Relaxed structures from a DFT study of Sc(CH3NCH2)(N(CH3)2)2 adsorbed on Al/Sc-terminated Al3Sc(111)

They can include metastable forms and reference structures, such as a clean host or a free molecule. Learned potentials proposed many of the starting structures, and made any amorphous part.

A slab (Al84C6H17N3Sc29), relaxed in rev-vdW-DF2 with the first 56 atoms held:
139
Lattice="15.3199 0 0 -7.66 13.2674 0 0 0 27.5" pbc="T T F"
Sc 0 0 6
Al 7.66 0 6
Al 2.736 0.948 6
Al 10.396 0.948 6
Sc 5.471 1.895 6
Al 13.131 1.895 6
Al 0.547 2.843 6
Al 8.207 2.843 6
Al 3.283 3.791 6
Sc 10.943 3.791 6
Al -1.641 4.738 6
Al 6.019 4.738 6
Sc 1.094 5.686 6
Al 8.754 5.686 6
Al -3.83 6.634 6
Al 3.83 6.634 6
Al -1.094 7.581 6
Sc 6.566 7.581 6
Al 1.641 8.529 6
Al 9.301 8.529 6
Sc -3.283 9.477 6
Al 4.377 9.477 6
Al -0.547 10.424 6
Al 7.113 10.424 6
Al -5.471 11.372 6
Sc 2.189 11.372 6
Al -2.736 12.32 6
Al 4.924 12.32 6
Al 6.019 0.316 8.364
Al 13.678 0.316 8.364
Al 1.094 1.264 8.364
Sc 8.754 1.264 8.364
Al 3.83 2.211 8.364
Al 11.49 2.211 8.364
Sc -1.094 3.159 8.364
Al 6.566 3.159 8.364
Al 1.641 4.107 8.364
Al 9.301 4.107 8.364
Sc 4.377 5.054 8.364
Al 12.037 5.054 8.364
Al -0.547 6.002 8.364
Al 7.113 6.002 8.364
Al 2.189 6.95 8.364
Sc 9.848 6.95 8.364
Al -2.736 7.897 8.364
Al 4.924 7.897 8.364
Sc 0 8.845 8.364
Al 7.66 8.845 8.364
Al -4.924 9.793 8.364
Al 2.736 9.793 8.364
Al -2.189 10.74 8.364
Sc 5.471 10.74 8.364
Al 0.547 11.688 8.364
Al 8.207 11.688 8.364
Sc -4.377 12.636 8.364
Al 3.283 12.636 8.364
Sc 2.205 2.544 10.695
Al 12.565 3.518 10.749
Sc 7.66 4.412 10.724
Sc -2.174 6.353 10.697
Sc 3.285 8.191 10.686
Sc 8.756 10.087 10.722
Sc -1.136 11.998 10.688
Al 4.325 0.607 10.78
Sc 12.013 0.613 10.824
Al -0.508 1.562 10.753
Al 7.132 1.567 10.773
Al 9.844 2.559 10.769
Al 4.919 3.498 10.764
Al -0.026 4.397 10.772
Al 2.78 5.369 10.763
Al 10.406 5.382 10.842
Al 5.464 6.282 10.766
Al 8.258 7.239 10.778
Al 0.545 7.319 10.768
Al -4.393 8.184 10.787
Al -1.609 9.169 10.783
Al 6.02 9.17 10.762
Al 1.087 10.11 10.808
Al 3.848 11.021 10.795
Al -3.865 11.089 10.786
Al 6.603 12 10.773
Al 1.6 12.953 10.79
Al -6.017 12.955 10.86
Al 13.333 2.139 12.886
Sc 1.132 5.737 13.044
Al 10.165 0.963 13.139
Sc 5.423 1.902 13.057
Sc 6.601 7.534 13.058
Al 4.426 9.341 13.105
Sc -3.286 9.487 13.075
Al 4.986 12.094 13.107
Al -0.143 13.262 13.131
Al 8.17 2.808 13.207
Al 0.624 2.947 13.188
Al -1.558 4.845 13.168
Al 1.644 8.555 13.244
Al 7.104 10.386 13.202
Sc 2.223 11.417 13.19
Al 2.71 0.948 13.263
Al 3.299 3.827 13.259
Al 6.015 4.724 13.275
Al 8.794 5.684 13.266
Al -3.816 6.644 13.27
Al 3.861 6.608 13.255
Al -1.06 7.639 13.255
Al 9.319 8.503 13.265
Al -0.547 10.432 13.266
Al -5.491 11.39 13.295
Al -2.798 12.329 13.254
Sc 11.029 3.716 13.414
Sc 15.205 0.08 13.464
C 3.78 12.082 14.899
N 2.802 13.164 14.852
H 3.296 11.083 15.129
Sc 12.353 1.127 15.167
N 14.39 0.373 15.643
N 11.471 3.076 15.647
H -0.358 2.42 15.844
H -1.884 3.903 15.817
H 4.461 12.142 15.791
H 8.758 0.639 15.877
H 9.392 2.671 15.911
H 6.508 11.533 15.919
C 1.908 13.18 16.022
H 1.456 12.183 16.181
C 12.468 3.918 16.34
C -0.26 1.464 16.38
C 10.212 3.207 16.407
H 12.144 4.976 16.382
C 6.943 12.407 16.426
H 0.825 1.274 16.497
H 9.907 4.268 16.487
H 8.022 12.199 16.562
H 10.126 0.175 16.946
H -0.675 1.587 17.404
H 10.31 2.823 17.445
H 12.625 3.586 17.389
H 6.503 12.482 17.444

A slab (Al84C6H17N3Sc29), relaxed in rev-vdW-DF2 with the first 56 atoms held:
139
Lattice="15.3199 0 0 -7.66 13.2674 0 0 0 27.5" pbc="T T F"
Sc 0 0 6
Al 7.66 0 6
Al 2.736 0.948 6
Al 10.396 0.948 6
Sc 5.471 1.895 6
Al 13.131 1.895 6
Al 0.547 2.843 6
Al 8.207 2.843 6
Al 3.283 3.791 6
Sc 10.943 3.791 6
Al -1.641 4.738 6
Al 6.019 4.738 6
Sc 1.094 5.686 6
Al 8.754 5.686 6
Al -3.83 6.634 6
Al 3.83 6.634 6
Al -1.094 7.581 6
Sc 6.566 7.581 6
Al 1.641 8.529 6
Al 9.301 8.529 6
Sc -3.283 9.477 6
Al 4.377 9.477 6
Al -0.547 10.424 6
Al 7.113 10.424 6
Al -5.471 11.372 6
Sc 2.189 11.372 6
Al -2.736 12.32 6
Al 4.924 12.32 6
Al 6.019 0.316 8.364
Al 13.678 0.316 8.364
Al 1.094 1.264 8.364
Sc 8.754 1.264 8.364
Al 3.83 2.211 8.364
Al 11.49 2.211 8.364
Sc -1.094 3.159 8.364
Al 6.566 3.159 8.364
Al 1.641 4.107 8.364
Al 9.301 4.107 8.364
Sc 4.377 5.054 8.364
Al 12.037 5.054 8.364
Al -0.547 6.002 8.364
Al 7.113 6.002 8.364
Al 2.189 6.95 8.364
Sc 9.848 6.95 8.364
Al -2.736 7.897 8.364
Al 4.924 7.897 8.364
Sc 0 8.845 8.364
Al 7.66 8.845 8.364
Al -4.924 9.793 8.364
Al 2.736 9.793 8.364
Al -2.189 10.74 8.364
Sc 5.471 10.74 8.364
Al 0.547 11.688 8.364
Al 8.207 11.688 8.364
Sc -4.377 12.636 8.364
Al 3.283 12.636 8.364
Sc 12.04 0.637 10.721
Al 7.139 1.603 10.75
Sc 2.192 2.525 10.73
Sc 7.661 4.434 10.722
Sc -2.185 6.306 10.714
Al 0.534 7.258 10.731
Sc 3.281 8.219 10.729
Al 6.024 9.182 10.743
Sc 8.752 10.115 10.711
Sc -1.078 12.019 10.714
Al 4.353 0.604 10.784
Al -0.553 1.6 10.776
Al 9.82 2.497 10.788
Al 4.914 3.511 10.774
Al 12.616 3.461 10.778
Al -0.018 4.382 10.77
Al 2.763 5.365 10.778
Al 10.389 5.396 10.771
Al 5.45 6.296 10.78
Al 8.25 7.265 10.778
Al -4.393 8.207 10.811
Al -1.672 9.148 10.763
Al 1.053 10.054 10.844
Al -3.825 11.056 10.82
Al 3.829 11.068 10.778
Al 6.529 11.97 10.792
Al -5.976 12.946 10.792
Al 1.656 12.96 10.77
Sc 15.312 0.007 13.07
Al 7.688 0.16 13.082
Sc 5.469 1.925 13.06
Sc 10.943 3.782 13.065
Sc 1.087 5.663 13.06
Al -1.086 7.561 13.1
Sc 6.58 7.583 13.06
Al 4.519 9.516 13.081
Al -0.647 10.475 13.121
Al 11.464 6.59 13.191
Al 1.703 8.427 13.202
Al 9.279 8.506 13.225
Sc 2.126 11.315 13.184
Al -5.491 11.414 13.232
Al -2.751 12.356 13.202
Al 2.737 0.935 13.289
Al 10.386 0.949 13.281
Al 13.137 1.906 13.265
Al 0.526 2.845 13.28
Al 8.217 2.869 13.268
Al 3.292 3.808 13.276
Al -1.646 4.705 13.255
Al 6.002 4.755 13.278
Al 8.772 5.71 13.265
Al 3.827 6.609 13.255
Sc -3.307 9.468 13.341
Al 7.117 10.446 13.269
Al 4.919 12.315 13.264
N 0.449 10.508 14.83
C 1.713 9.755 14.884
H 2.586 10.445 15.122
Sc -1.052 8.959 15.594
H 1.769 9.037 15.725
N -3.119 9.436 15.734
H -0.603 12.116 15.739
H 1.276 6.626 15.811
H -3.507 7.357 16.036
C 0.188 11.389 15.981
H -2.966 11.55 15.971
H 10.364 8.386 16.096
H -4.599 10.907 16.23
H 1.093 11.94 16.288
C -3.882 8.342 16.363
C -3.523 10.694 16.383
H 0.251 5.558 16.82
C 0.722 6.562 16.766
N -0.255 7.626 16.856
H -0.125 10.808 16.891
H -3.817 8.389 17.469
H -3.353 10.654 17.48
H 1.472 6.617 17.583
C -0.952 7.613 18.13
H -1.673 8.453 18.196
H -1.529 6.679 18.294
H -0.254 7.728 18.984

A slab (Al84C6H17N3Sc29), relaxed in rev-vdW-DF2 with the first 56 atoms held:
139
Lattice="15.3199 0 0 -7.66 13.2674 0 0 0 27.5" pbc="T T F"
Sc 0 0 6
Al 7.66 0 6
Al 2.736 0.948 6
Al 10.396 0.948 6
Sc 5.471 1.895 6
Al 13.131 1.895 6
Al 0.547 2.843 6
Al 8.207 2.843 6
Al 3.283 3.791 6
Sc 10.943 3.791 6
Al -1.641 4.738 6
Al 6.019 4.738 6
Sc 1.094 5.686 6
Al 8.754 5.686 6
Al -3.83 6.634 6
Al 3.83 6.634 6
Al -1.094 7.581 6
Sc 6.566 7.581 6
Al 1.641 8.529 6
Al 9.301 8.529 6
Sc -3.283 9.477 6
Al 4.377 9.477 6
Al -0.547 10.424 6
Al 7.113 10.424 6
Al -5.471 11.372 6
Sc 2.189 11.372 6
Al -2.736 12.32 6
Al 4.924 12.32 6
Al 6.019 0.316 8.364
Al 13.678 0.316 8.364
Al 1.094 1.264 8.364
Sc 8.754 1.264 8.364
Al 3.83 2.211 8.364
Al 11.49 2.211 8.364
Sc -1.094 3.159 8.364
Al 6.566 3.159 8.364
Al 1.641 4.107 8.364
Al 9.301 4.107 8.364
Sc 4.377 5.054 8.364
Al 12.037 5.054 8.364
Al -0.547 6.002 8.364
Al 7.113 6.002 8.364
Al 2.189 6.95 8.364
Sc 9.848 6.95 8.364
Al -2.736 7.897 8.364
Al 4.924 7.897 8.364
Sc 0 8.845 8.364
Al 7.66 8.845 8.364
Al -4.924 9.793 8.364
Al 2.736 9.793 8.364
Al -2.189 10.74 8.364
Sc 5.471 10.74 8.364
Al 0.547 11.688 8.364
Al 8.207 11.688 8.364
Sc -4.377 12.636 8.364
Al 3.283 12.636 8.364
Sc 2.189 2.53 10.722
Sc 7.664 4.424 10.722
Sc -2.183 6.332 10.721
Sc 3.283 8.195 10.698
Sc 8.746 10.117 10.736
Sc -1.109 12.001 10.7
Al 6.569 11.994 10.74
Al 4.351 0.615 10.776
Sc 12.003 0.609 10.786
Al -0.559 1.603 10.761
Al 7.147 1.571 10.779
Al 9.847 2.557 10.776
Al 4.917 3.497 10.773
Al 12.584 3.479 10.793
Al -0.019 4.396 10.771
Al 2.775 5.359 10.775
Al 10.398 5.397 10.794
Al 5.455 6.285 10.771
Al 0.541 7.304 10.776
Al 8.246 7.267 10.77
Al -4.399 8.202 10.78
Al -1.599 9.163 10.783
Al 6.012 9.175 10.765
Al 1.09 10.094 10.783
Al 3.869 11.034 10.792
Al -3.843 11.085 10.776
Al -5.982 12.953 10.78
Al 1.613 12.969 10.781
Sc 0.002 0.007 13.07
Sc 5.46 1.899 13.063
Al 13.209 1.95 13.079
Sc 1.116 5.703 13.057
Sc 6.579 7.573 13.055
Sc -3.271 9.5 13.069
Sc 2.25 11.382 13.096
Al 8.196 2.824 13.176
Al -1.56 4.752 13.162
Al 8.76 5.763 13.188
Al -3.847 6.712 13.202
Al 1.646 8.544 13.246
Al 4.406 9.39 13.159
Al 4.966 12.247 13.246
Al -0.044 13.247 13.173
Al 2.737 0.933 13.267
Al 10.268 1.025 13.291
Al 0.563 2.864 13.269
Al 3.3 3.812 13.262
Sc 10.969 3.854 13.307
Al 6.01 4.742 13.266
Al 3.851 6.606 13.253
Al -1.063 7.622 13.265
Al 9.306 8.547 13.276
Al -0.521 10.417 13.254
Al 7.078 10.442 13.255
Al -5.457 11.4 13.277
Al -2.755 12.337 13.251
C 3.639 12.235 14.941
N 10.698 0.296 15.109
H 2.869 11.425 15.142
Sc 12.085 1.894 15.676
N 11.101 3.785 15.673
H 4.379 12.007 15.736
H 8.998 3.543 15.886
H -2.148 4.221 16.031
H -3.188 5.65 15.994
H 1.209 12.973 16.049
H 6.665 13.103 16.122
C 9.744 0.363 16.229
H 9.578 5.192 16.204
H 9.348 1.386 16.345
C 9.826 4.12 16.324
C 12.164 4.589 16.309
C 14.25 0.257 17.142
H 10.226 0.046 17.172
N 13.186 1.238 17.213
H -0.081 0.693 17.391
H 9.862 3.913 17.415
H 12.084 4.564 17.415
H 6.419 12.676 17.837
C 13.036 1.787 18.545
H 12.2 2.509 18.583
H 13.946 2.321 18.888
H 12.818 0.998 19.294

A slab (Al84C6H17N3Sc29), relaxed in rev-vdW-DF2 with the first 56 atoms held:
139
Lattice="15.3199 0 0 -7.66 13.2674 0 0 0 27.5" pbc="T T F"
Sc 0 0 6
Al 7.66 0 6
Al 2.736 0.948 6
Al 10.396 0.948 6
Sc 5.471 1.895 6
Al 13.131 1.895 6
Al 0.547 2.843 6
Al 8.207 2.843 6
Al 3.283 3.791 6
Sc 10.943 3.791 6
Al -1.641 4.738 6
Al 6.019 4.738 6
Sc 1.094 5.686 6
Al 8.754 5.686 6
Al -3.83 6.634 6
Al 3.83 6.634 6
Al -1.094 7.581 6
Sc 6.566 7.581 6
Al 1.641 8.529 6
Al 9.301 8.529 6
Sc -3.283 9.477 6
Al 4.377 9.477 6
Al -0.547 10.424 6
Al 7.113 10.424 6
Al -5.471 11.372 6
Sc 2.189 11.372 6
Al -2.736 12.32 6
Al 4.924 12.32 6
Al 6.019 0.316 8.364
Al 13.678 0.316 8.364
Al 1.094 1.264 8.364
Sc 8.754 1.264 8.364
Al 3.83 2.211 8.364
Al 11.49 2.211 8.364
Sc -1.094 3.159 8.364
Al 6.566 3.159 8.364
Al 1.641 4.107 8.364
Al 9.301 4.107 8.364
Sc 4.377 5.054 8.364
Al 12.037 5.054 8.364
Al -0.547 6.002 8.364
Al 7.113 6.002 8.364
Al 2.189 6.95 8.364
Sc 9.848 6.95 8.364
Al -2.736 7.897 8.364
Al 4.924 7.897 8.364
Sc 0 8.845 8.364
Al 7.66 8.845 8.364
Al -4.924 9.793 8.364
Al 2.736 9.793 8.364
Al -2.189 10.74 8.364
Sc 5.471 10.74 8.364
Al 0.547 11.688 8.364
Al 8.207 11.688 8.364
Sc -4.377 12.636 8.364
Al 3.283 12.636 8.364
Sc 12.047 0.623 10.747
Al 7.137 1.57 10.735
Sc 2.191 2.529 10.729
Al 9.862 2.534 10.706
Sc -2.18 6.332 10.731
Sc 3.288 8.19 10.7
Sc 8.745 10.107 10.737
Sc -1.11 12.002 10.692
Al 6.566 11.983 10.748
Al 4.344 0.613 10.758
Al -0.55 1.609 10.769
Al 4.923 3.497 10.775
Al 12.643 3.482 10.77
Al -0.014 4.407 10.785
Sc 7.68 4.393 10.804
Al 2.777 5.358 10.785
Al 10.395 5.402 10.763
Al 5.467 6.279 10.776
Al 0.544 7.309 10.784
Al 8.244 7.252 10.777
Al -4.395 8.197 10.784
Al -1.59 9.162 10.789
Al 6.007 9.176 10.774
Al 1.107 10.113 10.835
Al -3.848 11.076 10.771
Al -5.978 12.947 10.776
Al 1.641 12.942 10.765
Al 3.855 11.044 10.866
Sc 0.005 0.009 13.05
Al 7.584 0.015 13.025
Al 10.314 1.103 12.978
Sc 5.46 1.895 13.046
Sc 10.965 3.832 13.041
Sc 1.102 5.707 13.07
Sc 6.581 7.573 13.069
Sc -3.274 9.491 13.069
Al 13.172 1.934 13.219
Al 8.809 5.749 13.238
Al 1.639 8.559 13.237
Al 4.409 9.415 13.186
Al 7.072 10.448 13.244
Al -2.78 12.322 13.212
Al 2.738 0.931 13.276
Al 0.539 2.863 13.267
Al 3.284 3.808 13.27
Al -1.624 4.734 13.273
Al 5.97 4.732 13.26
Al 3.842 6.613 13.263
Al -3.824 6.664 13.259
Al -1.066 7.628 13.269
Al 9.314 8.53 13.274
Al -0.542 10.436 13.261
Al -5.463 11.391 13.268
Al 4.957 12.329 13.288
Sc 2.266 11.493 13.363
Al 8.209 2.845 13.672
C 3.831 12.333 15.186
H 11.796 0.111 15.397
H 10.655 2.906 15.538
N 2.435 12.086 15.493
Sc 8.608 0.404 15.594
N 8.539 2.673 15.649
H 4.501 11.654 15.743
C 9.792 3.281 16.127
H 9.771 4.387 16.063
H 2.783 10.053 16.091
H 6.478 2.708 16.172
H -2.182 12.392 16.191
H 7.319 4.268 16.402
C 2.252 10.961 16.434
C 7.427 3.169 16.485
H 1.183 10.72 16.522
N -0.36 13.085 16.955
H 9.992 3.02 17.186
C -1.679 12.54 17.159
H 2.646 11.217 17.436
H 7.591 2.926 17.551
H -1.647 11.559 17.678
H -2.314 13.212 17.774
H 9.043 0.449 17.993
C 8.024 0.032 18.19
H 0.532 12.363 18.763
H 7.524 0.758 18.866
